Relaxed structures from a DFT study of interstitial Si at the Si core of the Frank partial of vacancy type in SiC (P63mc)

They can include metastable forms and reference structures, such as a clean host or a free molecule. Learned potentials proposed many of the starting structures, and made any amorphous part.

The defect in the perfect supercell (C384Si385, charge -1), relaxed in r2SCAN:
769
Lattice="15.992 -20.1532 0 15.992 20.1532 0 0 0 12.3107" pbc="T T T"
Si 17.771 -17.617 0.017
C 17.762 -15.716 0.002
C 21.32 -13.227 0
C 21.324 -8.188 -0.001
Si 7.108 -7.558 0.001
Si 23.101 -7.559 0.001
C 7.109 -5.665 0.004
C 12.438 -5.655 0.001
C 17.77 -5.656 0
C 23.101 -5.665 0.003
Si 5.332 -5.046 0.007
Si 10.661 -5.035 0.002
Si 15.993 -5.033 0
Si 21.325 -5.037 0.002
Si 26.654 -5.05 0.005
C 5.334 -3.158 0.008
C 26.655 -3.164 0.004
C 10.663 -3.148 0.003
C 15.994 -3.146 0
C 21.326 -3.15 0.001
Si 3.557 -2.534 0.012
Si 8.886 -2.52 0.005
Si 14.217 -2.516 0.001
Si 19.549 -2.518 0
Si 24.881 -2.523 0.001
C 3.559 -0.636 0.012
C 8.887 -0.626 0.005
C 14.218 -0.623 0
Si 5.332 -0.006 0.009
Si 10.663 -0.002 0.003
Si 15.995 -0.001 -0.001
C 5.327 1.885 0.009
C 10.661 1.886 0.003
C 15.993 1.886 0
Si 7.105 2.516 0.006
Si 12.438 2.516 0.002
Si 17.77 2.516 -0.001
C 7.103 4.411 0.005
C 12.436 4.41 0.003
C 17.768 4.41 0.001
Si 5.327 5.037 0.004
Si 10.659 5.033 0.004
Si 15.991 5.032 0.002
C 10.659 6.921 0.002
C 15.991 6.919 0.002
Si 14.214 7.549 0.002
Si 8.883 7.553 0.001
Si 19.545 7.551 0
C 8.884 9.447 -0.001
C 14.216 9.442 0.001
C 19.547 9.444 0
Si 10.661 10.068 0
Si 15.993 10.064 0.002
C 10.66 11.955 0.002
C 15.993 11.95 0.005
C 21.325 11.958 0.001
Si 12.438 12.582 0.004
Si 17.77 12.581 0.004
C 12.437 14.473 0.007
C 17.772 14.472 0.009
Si 15.993 15.091 0.01
C 15.995 16.975 0.013
Si 15.962 20.086 0.065
Si 14.573 -16.965 0.624
C 15.078 -15.505 1.491
Si 18.656 -15.108 1.543
Si 13.254 -14.979 1.536
C 18.655 -13.219 1.537
C 13.296 -13.136 1.529
Si 16.885 -12.568 1.536
Si 11.519 -12.549 1.531
C 11.538 -10.668 1.532
C 16.883 -10.68 1.533
C 22.211 -10.703 1.536
Si 7.992 -10.073 1.536
Si 13.322 -10.057 1.532
Si 18.661 -10.067 1.534
C 7.996 -8.186 1.539
C 13.326 -8.173 1.536
C 18.66 -8.181 1.536
C 23.988 -8.193 1.54
Si 9.771 -7.551 1.538
Si 20.437 -7.554 1.538
Si 25.765 -7.565 1.541
Si 15.104 -7.546 1.536
C 9.773 -5.659 1.541
C 15.104 -5.654 1.539
C 20.436 -5.661 1.54
C 25.765 -5.672 1.544
Si 7.996 -5.039 1.543
Si 13.327 -5.032 1.54
Si 18.66 -5.035 1.539
Si 23.99 -5.042 1.542
C 7.998 -3.152 1.544
C 23.991 -3.153 1.54
C 29.32 -3.177 1.548
C 13.328 -3.146 1.54
C 18.66 -3.148 1.539
Si 6.221 -2.525 1.547
Si 11.551 -2.518 1.541
Si 16.883 -2.517 1.539
Si 22.216 -2.52 1.539
Si 27.544 -2.531 1.542
C 6.222 -0.629 1.547
C 11.552 -0.624 1.541
C 16.884 -0.624 1.538
C 22.217 -0.625 1.536
C 27.558 -0.638 1.537
Si 29.383 -0.067 1.541
Si 7.998 -0.004 1.544
Si 13.329 -0.001 1.54
Si 18.661 -0.001 1.537
Si 23.996 -0.002 1.535
C 7.996 1.885 1.544
C 13.327 1.886 1.54
C 18.659 1.886 1.538
C 23.994 1.889 1.533
C 29.296 1.876 1.531
Si 9.772 2.516 1.542
Si 15.104 2.516 1.54
Si 20.436 2.517 1.536
Si 25.773 2.522 1.522
C 4.438 4.412 1.544
C 9.77 4.41 1.543
C 15.102 4.409 1.541
C 20.433 4.411 1.538
C 25.76 4.421 1.531
Si 7.993 5.034 1.543
Si 13.325 5.032 1.542
Si 18.656 5.033 1.539
Si 23.982 5.04 1.535
C 7.994 6.922 1.54
C 13.325 6.919 1.541
C 18.656 6.92 1.539
C 23.983 6.93 1.535
Si 16.88 7.549 1.54
Si 6.218 7.555 1.539
Si 11.549 7.55 1.541
Si 22.207 7.555 1.537
C 11.549 9.443 1.539
C 16.882 9.441 1.54
C 22.21 9.449 1.537
Si 7.997 10.072 1.538
Si 13.327 10.064 1.54
Si 18.659 10.065 1.54
C 13.327 11.95 1.543
C 18.66 11.952 1.543
Si 15.104 12.579 1.545
Si 20.438 12.583 1.542
C 15.105 14.47 1.55
C 20.443 14.474 1.546
Si 13.326 15.092 1.547
Si 18.667 15.087 1.549
C 2.683 -3.188 1.552
C 0.94 -0.706 1.578
Si 2.678 -0.026 1.555
C 2.66 1.879 1.554
Si 4.442 2.514 1.55
Si 16.901 17.578 1.556
Si 15.226 -18.675 1.752
Si 17.802 -17.653 3.115
C 17.76 -15.752 3.074
Si 15.992 -15.106 3.074
C 10.655 -13.214 3.07
C 15.991 -13.211 3.071
C 21.321 -13.229 3.078
Si 14.215 -12.567 3.077
Si 19.546 -12.592 3.075
C 8.882 -10.696 3.074
C 14.217 -10.679 3.071
C 19.547 -10.698 3.072
Si 10.655 -10.062 3.076
Si 15.995 -10.06 3.073
Si 21.325 -10.077 3.075
C 10.659 -8.177 3.078
C 15.993 -8.176 3.075
C 21.324 -8.188 3.077
Si 7.108 -7.56 3.08
Si 23.101 -7.56 3.078
Si 12.437 -7.547 3.077
Si 17.771 -7.55 3.075
C 7.111 -5.666 3.083
C 12.438 -5.655 3.079
C 17.77 -5.657 3.078
C 23.1 -5.665 3.08
Si 5.335 -5.049 3.085
Si 10.661 -5.035 3.081
Si 15.993 -5.033 3.078
Si 21.325 -5.038 3.079
Si 26.655 -5.049 3.083
C 5.337 -3.16 3.087
C 21.326 -3.15 3.077
C 26.656 -3.161 3.082
C 10.663 -3.148 3.081
C 15.994 -3.146 3.078
Si 3.56 -2.539 3.091
Si 8.886 -2.52 3.083
Si 14.217 -2.517 3.079
Si 19.549 -2.518 3.077
Si 24.882 -2.522 3.078
C 30.21 -0.707 3.136
C 3.565 -0.639 3.097
C 8.887 -0.626 3.083
C 14.217 -0.624 3.078
C 19.55 -0.624 3.075
C 24.887 -0.625 3.074
Si 5.337 -0.008 3.09
Si 10.663 -0.002 3.08
Si 15.994 -0.001 3.077
Si 21.328 -0.002 3.074
Si 26.671 -0.007 3.068
C 5.334 1.883 3.087
C 10.661 1.886 3.081
C 15.992 1.886 3.078
C 21.325 1.887 3.074
C 26.668 1.891 3.062
Si 7.109 2.515 3.084
Si 12.438 2.517 3.08
Si 17.769 2.516 3.076
Si 23.103 2.518 3.07
Si 28.437 2.536 3.077
C 7.105 4.41 3.082
C 12.436 4.41 3.081
C 17.767 4.41 3.078
C 23.097 4.413 3.074
C 28.432 4.438 3.065
Si 5.329 5.035 3.082
Si 10.659 5.033 3.081
Si 15.99 5.032 3.079
Si 21.32 5.035 3.076
Si 26.643 5.048 3.07
C 10.66 6.921 3.08
C 15.991 6.919 3.079
C 21.321 6.923 3.077
Si 14.214 7.548 3.08
Si 8.883 7.552 3.079
Si 19.544 7.551 3.078
Si 24.869 7.563 3.074
C 8.884 9.446 3.076
C 14.216 9.441 3.079
C 19.547 9.444 3.078
Si 10.661 10.067 3.078
Si 15.993 10.063 3.08
Si 21.323 10.069 3.078
C 15.993 11.949 3.083
C 10.66 11.955 3.08
C 21.325 11.956 3.081
Si 12.438 12.581 3.082
Si 17.771 12.578 3.083
C 12.437 14.472 3.087
C 17.775 14.468 3.088
Si 15.996 15.085 3.092
C 16.002 16.968 3.102
Si 14.213 17.578 3.104
Si 16.043 19.989 3.168
C 16.104 -18.382 3.269
C 15.102 -15.751 4.6
Si 13.328 -15.107 4.61
Si 18.654 -15.119 4.618
C 13.328 -13.217 4.608
C 18.655 -13.227 4.612
Si 11.548 -12.588 4.61
Si 16.881 -12.585 4.608
C 11.55 -10.693 4.609
C 16.883 -10.691 4.609
C 22.212 -10.704 4.613
Si 7.995 -10.077 4.615
Si 13.326 -10.065 4.612
Si 18.66 -10.072 4.611
C 7.996 -8.189 4.618
C 13.326 -8.178 4.614
C 18.659 -8.184 4.614
C 23.988 -8.193 4.617
Si 9.771 -7.552 4.618
Si 20.436 -7.556 4.615
Si 25.765 -7.565 4.619
Si 15.103 -7.548 4.614
C 9.773 -5.659 4.62
C 15.103 -5.655 4.617
C 20.435 -5.662 4.617
C 25.764 -5.671 4.622
Si 7.997 -5.04 4.622
Si 13.326 -5.033 4.617
Si 18.659 -5.035 4.617
Si 23.99 -5.042 4.619
C 2.683 -3.181 4.633
C 7.999 -3.152 4.623
C 23.991 -3.153 4.617
C 29.314 -3.189 4.637
C 13.328 -3.146 4.618
C 18.66 -3.148 4.616
Si 6.223 -2.525 4.626
Si 11.551 -2.518 4.619
Si 16.883 -2.517 4.616
Si 22.215 -2.52 4.615
Si 27.545 -2.534 4.621
C 6.225 -0.63 4.628
C 11.552 -0.624 4.619
C 16.883 -0.624 4.615
C 22.216 -0.626 4.612
C 27.544 -0.635 4.617
Si 2.685 -0.024 4.646
Si 8 -0.004 4.623
Si 13.329 -0.001 4.617
Si 18.66 -0.001 4.614
Si 23.995 -0.003 4.611
Si 29.322 -0.026 4.628
C 2.693 1.872 4.647
C 7.997 1.885 4.623
C 13.327 1.886 4.618
C 18.658 1.886 4.614
C 23.993 1.887 4.608
C 29.33 1.879 4.605
Si 4.456 2.511 4.634
Si 9.773 2.516 4.621
Si 15.103 2.516 4.617
Si 20.435 2.517 4.612
Si 25.77 2.518 4.604
C 4.44 4.409 4.62
C 9.771 4.41 4.62
C 15.102 4.409 4.619
C 20.432 4.41 4.615
C 25.764 4.415 4.608
Si 7.994 5.034 4.62
Si 13.325 5.032 4.619
Si 18.656 5.033 4.617
Si 23.985 5.037 4.612
C 7.995 6.922 4.618
C 13.325 6.919 4.619
C 18.656 6.92 4.617
C 23.986 6.926 4.613
Si 11.549 7.55 4.618
Si 16.88 7.549 4.618
Si 6.219 7.555 4.616
Si 22.209 7.554 4.615
C 11.549 9.443 4.617
C 16.882 9.441 4.618
C 22.212 9.448 4.616
Si 7.997 10.072 4.615
Si 13.327 10.064 4.618
Si 18.658 10.065 4.618
C 13.326 11.95 4.621
C 18.66 11.952 4.622
Si 15.104 12.577 4.624
Si 20.437 12.584 4.62
C 15.103 14.467 4.63
C 20.441 14.476 4.625
Si 13.323 15.086 4.631
Si 18.666 15.09 4.628
Si 15.116 -17.652 4.657
C 0.933 -0.705 4.698
Si 16.899 17.577 4.657
Si 15.993 -15.116 6.143
C 10.661 -13.224 6.148
C 15.992 -13.223 6.143
Si 14.216 -12.588 6.147
C 14.217 -10.693 6.147
C 19.548 -10.7 6.148
Si 15.993 -10.066 6.145
C 21.323 1.886 6.15
C 26.655 1.886 6.143
Si 23.099 2.517 6.147
Si 28.434 2.516 6.141
C 23.097 4.412 6.149
C 28.43 4.414 6.142
Si 26.652 5.04 6.146
C 16 -18.281 6.188
Si 17.775 -17.645 6.172
C 17.768 -15.745 6.155
C 21.322 -13.229 6.154
Si 19.547 -12.596 6.15
C 8.885 -10.7 6.151
Si 10.661 -10.073 6.15
Si 21.325 -10.078 6.152
C 10.661 -8.184 6.154
C 15.992 -8.179 6.15
C 21.323 -8.189 6.154
Si 7.108 -7.56 6.157
Si 17.77 -7.551 6.152
Si 23.101 -7.56 6.156
Si 12.437 -7.55 6.153
C 7.11 -5.666 6.161
C 12.438 -5.657 6.156
C 17.77 -5.658 6.155
C 23.099 -5.666 6.157
Si 5.333 -5.046 6.163
Si 10.661 -5.035 6.158
Si 15.993 -5.033 6.155
Si 21.324 -5.039 6.156
Si 26.653 -5.049 6.161
C 5.337 -3.158 6.166
C 21.325 -3.151 6.154
C 26.653 -3.16 6.16
C 10.663 -3.148 6.159
C 15.994 -3.146 6.155
Si 3.561 -2.533 6.172
Si 8.886 -2.52 6.161
Si 14.217 -2.516 6.156
Si 19.549 -2.519 6.154
Si 24.879 -2.524 6.156
C 3.57 -0.638 6.181
C 8.888 -0.626 6.162
C 14.218 -0.623 6.155
C 19.549 -0.625 6.152
C 24.878 -0.628 6.152
C 30.214 -0.642 6.165
Si 5.34 -0.007 6.171
Si 10.664 -0.002 6.159
Si 15.995 -0.001 6.154
Si 21.326 -0.002 6.151
Si 26.655 -0.006 6.152
C 5.341 1.883 6.171
C 10.662 1.886 6.159
C 15.992 1.886 6.155
Si 7.112 2.516 6.165
Si 12.438 2.516 6.158
Si 17.769 2.516 6.154
C 7.106 4.41 6.16
C 12.436 4.41 6.159
C 17.767 4.409 6.156
Si 5.329 5.035 6.158
Si 10.659 5.033 6.159
Si 15.99 5.032 6.157
Si 21.32 5.034 6.153
C 10.66 6.92 6.157
C 15.991 6.919 6.157
C 21.321 6.922 6.154
Si 14.214 7.548 6.157
Si 8.883 7.552 6.156
Si 19.545 7.551 6.156
Si 24.875 7.558 6.151
C 8.884 9.446 6.154
C 14.216 9.441 6.156
C 19.547 9.444 6.156
Si 10.661 10.067 6.156
Si 15.993 10.063 6.158
Si 21.323 10.07 6.155
C 15.993 11.95 6.162
C 10.66 11.954 6.158
C 21.324 11.958 6.159
Si 12.437 12.579 6.162
Si 17.77 12.582 6.162
C 12.434 14.469 6.167
C 17.771 14.474 6.166
Si 15.99 15.089 6.172
C 15.991 16.971 6.181
Si 14.216 17.612 6.166
Si 16.001 20.129 6.189
Si 15.103 -17.641 7.704
C 15.101 -15.738 7.678
Si 13.324 -15.113 7.682
Si 18.658 -15.115 7.692
C 13.326 -13.221 7.685
C 18.658 -13.224 7.688
Si 11.548 -12.591 7.687
Si 16.885 -12.582 7.676
C 11.551 -10.695 7.688
C 16.884 -10.688 7.68
C 22.212 -10.703 7.69
Si 7.996 -10.077 7.691
Si 13.326 -10.067 7.685
Si 18.661 -10.07 7.686
C 7.996 -8.189 7.694
C 13.326 -8.179 7.69
C 18.659 -8.183 7.691
C 23.988 -8.193 7.695
Si 9.772 -7.554 7.693
Si 20.436 -7.555 7.693
Si 25.764 -7.566 7.696
Si 15.103 -7.547 7.689
C 9.773 -5.66 7.697
C 15.103 -5.655 7.693
C 20.435 -5.661 7.695
C 25.763 -5.672 7.698
Si 7.996 -5.039 7.699
Si 13.327 -5.033 7.695
Si 18.659 -5.035 7.694
Si 23.988 -5.043 7.696
C 2.668 -3.162 7.708
C 7.999 -3.152 7.701
C 23.988 -3.154 7.694
C 29.317 -3.168 7.702
C 13.328 -3.146 7.695
C 18.66 -3.148 7.693
Si 6.222 -2.524 7.705
Si 11.552 -2.517 7.697
Si 16.883 -2.517 7.694
Si 22.213 -2.521 7.693
Si 27.543 -2.528 7.697
C 0.893 -0.639 7.726
C 6.225 -0.629 7.708
C 11.552 -0.624 7.697
C 16.883 -0.624 7.692
C 22.212 -0.627 7.69
C 27.543 -0.631 7.692
Si 2.668 -0.01 7.715
Si 8 -0.003 7.703
Si 13.329 -0.001 7.695
Si 18.66 -0.002 7.692
Si 23.988 -0.003 7.689
Si 29.322 -0.01 7.695
C 2.667 1.882 7.713
C 7.998 1.885 7.703
C 13.327 1.886 7.696
C 18.658 1.886 7.692
C 23.982 1.886 7.684
C 29.318 1.884 7.672
Si 4.442 2.515 7.706
Si 9.774 2.517 7.7
Si 15.104 2.516 7.695
Si 20.434 2.516 7.69
Si 25.756 2.518 7.68
C 4.441 4.411 7.697
C 9.771 4.41 7.699
C 15.102 4.409 7.696
C 20.432 4.41 7.691
C 25.76 4.415 7.683
Si 7.994 5.034 7.698
Si 13.325 5.032 7.697
Si 18.655 5.033 7.694
Si 23.984 5.037 7.687
C 7.995 6.922 7.696
C 13.325 6.919 7.697
C 18.656 6.92 7.694
C 23.986 6.926 7.689
Si 11.548 7.55 7.696
Si 16.88 7.549 7.695
Si 6.219 7.555 7.693
Si 22.209 7.554 7.692
C 11.549 9.443 7.695
C 16.882 9.442 7.696
C 22.212 9.448 7.693
Si 7.997 10.072 7.693
Si 13.327 10.063 7.696
Si 18.658 10.067 7.695
C 13.326 11.948 7.699
C 18.659 11.954 7.699
Si 15.102 12.579 7.701
Si 20.434 12.589 7.698
C 15.1 14.47 7.708
C 20.435 14.483 7.702
Si 13.324 15.097 7.703
Si 18.658 15.103 7.705
Si 16.882 17.618 7.715
C 15.983 -18.268 9.244
Si 17.755 -17.634 9.246
C 17.767 -15.734 9.231
Si 16 -15.084 9.197
C 10.658 -13.221 9.226
C 15.998 -13.197 9.212
C 21.323 -13.228 9.232
Si 14.216 -12.577 9.218
Si 19.549 -12.59 9.225
C 8.884 -10.698 9.229
C 14.217 -10.684 9.223
C 19.549 -10.696 9.225
Si 10.659 -10.069 9.226
Si 15.994 -10.058 9.217
Si 21.325 -10.076 9.229
C 10.661 -8.182 9.23
C 15.992 -8.174 9.226
C 21.324 -8.188 9.232
Si 7.106 -7.558 9.233
Si 23.101 -7.559 9.233
Si 12.437 -7.548 9.229
Si 17.771 -7.549 9.229
C 7.108 -5.664 9.237
C 12.438 -5.656 9.233
C 17.77 -5.657 9.233
C 23.1 -5.665 9.236
Si 5.33 -5.043 9.24
Si 10.661 -5.035 9.235
Si 15.993 -5.033 9.232
Si 21.325 -5.038 9.234
Si 26.652 -5.049 9.236
C 5.332 -3.155 9.242
C 21.325 -3.15 9.233
C 26.651 -3.162 9.234
C 10.663 -3.148 9.236
C 15.994 -3.146 9.233
Si 3.554 -2.526 9.248
Si 8.886 -2.52 9.239
Si 14.217 -2.517 9.234
Si 19.549 -2.519 9.232
Si 24.877 -2.524 9.233
C 8.888 -0.626 9.239
C 14.218 -0.623 9.233
C 19.548 -0.625 9.23
C 24.873 -0.629 9.227
C 30.21 -0.646 9.227
Si 5.33 -0.006 9.246
Si 10.664 -0.002 9.237
Si 15.995 -0.001 9.232
Si 21.325 -0.003 9.23
Si 26.648 -0.006 9.228
C 5.328 1.885 9.245
C 10.662 1.886 9.238
C 15.993 1.886 9.233
C 21.321 1.886 9.229
C 26.633 1.886 9.214
Si 7.106 2.516 9.241
Si 12.438 2.517 9.236
Si 17.77 2.516 9.232
Si 23.097 2.517 9.226
Si 28.407 2.507 9.192
C 7.105 4.411 9.238
C 12.436 4.41 9.237
C 17.767 4.409 9.234
C 23.094 4.412 9.226
C 28.42 4.412 9.213
Si 5.329 5.036 9.235
Si 10.659 5.033 9.237
Si 15.991 5.032 9.235
Si 21.319 5.035 9.229
Si 26.646 5.041 9.222
C 10.659 6.921 9.236
C 15.991 6.919 9.235
C 21.32 6.923 9.23
Si 14.214 7.548 9.235
Si 8.883 7.552 9.234
Si 19.544 7.551 9.232
Si 24.872 7.56 9.227
C 8.884 9.446 9.232
C 14.216 9.441 9.234
C 19.547 9.445 9.233
Si 10.661 10.067 9.233
Si 15.993 10.064 9.235
Si 21.322 10.072 9.231
C 10.66 11.954 9.235
C 15.993 11.95 9.238
C 21.323 11.96 9.235
Si 12.437 12.581 9.236
Si 17.769 12.584 9.238
C 12.434 14.471 9.238
C 17.77 14.477 9.243
Si 15.991 15.097 9.245
C 15.993 16.983 9.248
Si 14.216 17.614 9.239
C 3.554 -0.629 9.254
Si 15.989 20.144 9.26
Si 15.037 -17.608 10.747
C 15.108 -15.684 10.73
Si 13.31 -15.079 10.741
Si 16.893 -12.548 10.739
Si 29.303 -0.032 10.747
C 29.273 1.843 10.694
Si 18.659 -15.106 10.765
C 13.321 -13.197 10.758
C 18.658 -13.215 10.764
Si 11.54 -12.578 10.763
C 11.547 -10.685 10.765
C 16.887 -10.667 10.753
C 22.211 -10.703 10.769
Si 7.992 -10.073 10.767
Si 13.324 -10.058 10.76
Si 18.665 -10.062 10.763
C 7.995 -8.186 10.77
C 13.326 -8.174 10.766
C 18.662 -8.177 10.768
C 23.988 -8.193 10.772
Si 9.771 -7.55 10.768
Si 20.438 -7.552 10.771
Si 25.765 -7.565 10.774
Si 15.104 -7.546 10.767
C 9.773 -5.658 10.773
C 15.104 -5.654 10.771
C 20.436 -5.66 10.773
C 25.764 -5.671 10.776
Si 7.996 -5.039 10.776
Si 13.327 -5.032 10.772
Si 18.66 -5.035 10.772
Si 23.989 -5.042 10.775
C 2.667 -3.163 10.784
C 7.998 -3.151 10.777
C 23.99 -3.154 10.773
C 29.313 -3.183 10.77
C 13.328 -3.146 10.773
C 18.66 -3.148 10.771
Si 6.221 -2.524 10.78
Si 11.552 -2.518 10.774
Si 16.883 -2.517 10.771
Si 22.214 -2.521 10.772
Si 27.539 -2.536 10.773
C 0.883 -0.641 10.799
C 6.222 -0.628 10.781
C 11.553 -0.624 10.774
C 16.884 -0.624 10.771
C 22.214 -0.626 10.769
C 27.53 -0.643 10.764
Si 2.653 -0.009 10.794
Si 7.998 -0.003 10.778
Si 13.329 -0.001 10.773
Si 18.661 -0.002 10.77
Si 23.992 -0.004 10.769
C 2.651 1.889 10.79
C 7.995 1.885 10.779
C 13.327 1.886 10.774
C 18.658 1.886 10.771
C 23.983 1.886 10.764
Si 4.435 2.516 10.782
Si 9.772 2.517 10.776
Si 15.104 2.516 10.773
Si 20.435 2.517 10.769
Si 25.758 2.518 10.759
C 4.438 4.413 10.775
C 9.77 4.41 10.776
C 15.102 4.409 10.774
C 20.433 4.41 10.77
C 25.753 4.418 10.759
Si 7.993 5.035 10.776
Si 13.325 5.032 10.775
Si 18.656 5.033 10.772
Si 23.979 5.039 10.764
C 7.994 6.923 10.774
C 13.325 6.919 10.774
C 18.656 6.92 10.772
C 23.982 6.929 10.766
Si 16.88 7.549 10.773
Si 6.218 7.556 10.771
Si 11.549 7.55 10.774
Si 22.207 7.555 10.768
C 11.549 9.444 10.772
C 16.882 9.442 10.773
C 22.21 9.45 10.769
Si 7.996 10.072 10.771
Si 13.327 10.065 10.773
Si 18.658 10.067 10.772
C 13.326 11.951 10.775
C 18.659 11.954 10.775
Si 15.104 12.58 10.777
Si 20.435 12.588 10.775
C 15.103 14.471 10.781
C 20.436 14.482 10.779
Si 13.323 15.091 10.774
Si 18.658 15.102 10.782
Si 16.881 17.62 10.786
Si 16.03 -14.979 12.248
Si 28.431 2.543 12.234
C 16.001 -18.274 12.298
C 10.644 -13.197 12.303
C 16.004 -13.136 12.278
Si 19.546 -12.59 12.307
Si 14.207 -12.55 12.29
C 8.878 -10.69 12.305
C 14.213 -10.668 12.299
C 19.546 -10.695 12.304
Si 10.653 -10.059 12.302
Si 15.996 -10.057 12.3
Si 21.324 -10.076 12.307
C 10.659 -8.175 12.306
C 15.994 -8.174 12.306
Si 12.437 -7.546 12.307
Si 17.772 -7.548 12.308
C 30.183 -0.689 12.271
C 19.549 -0.625 12.309
C 24.883 -0.628 12.308
Si 21.327 -0.002 12.308
Si 26.666 -0.006 12.309
C 21.324 1.886 12.308
C 26.651 1.888 12.293
Si 23.101 2.517 12.306
C 23.097 4.413 12.306
C 28.392 4.466 12.291
Si 21.32 5.035 12.309
Si 26.618 5.069 12.296
C 21.321 6.923 12.308
Si 24.862 7.571 12.304
Si 21.322 10.071 12.309
Si 14.209 17.591 12.306
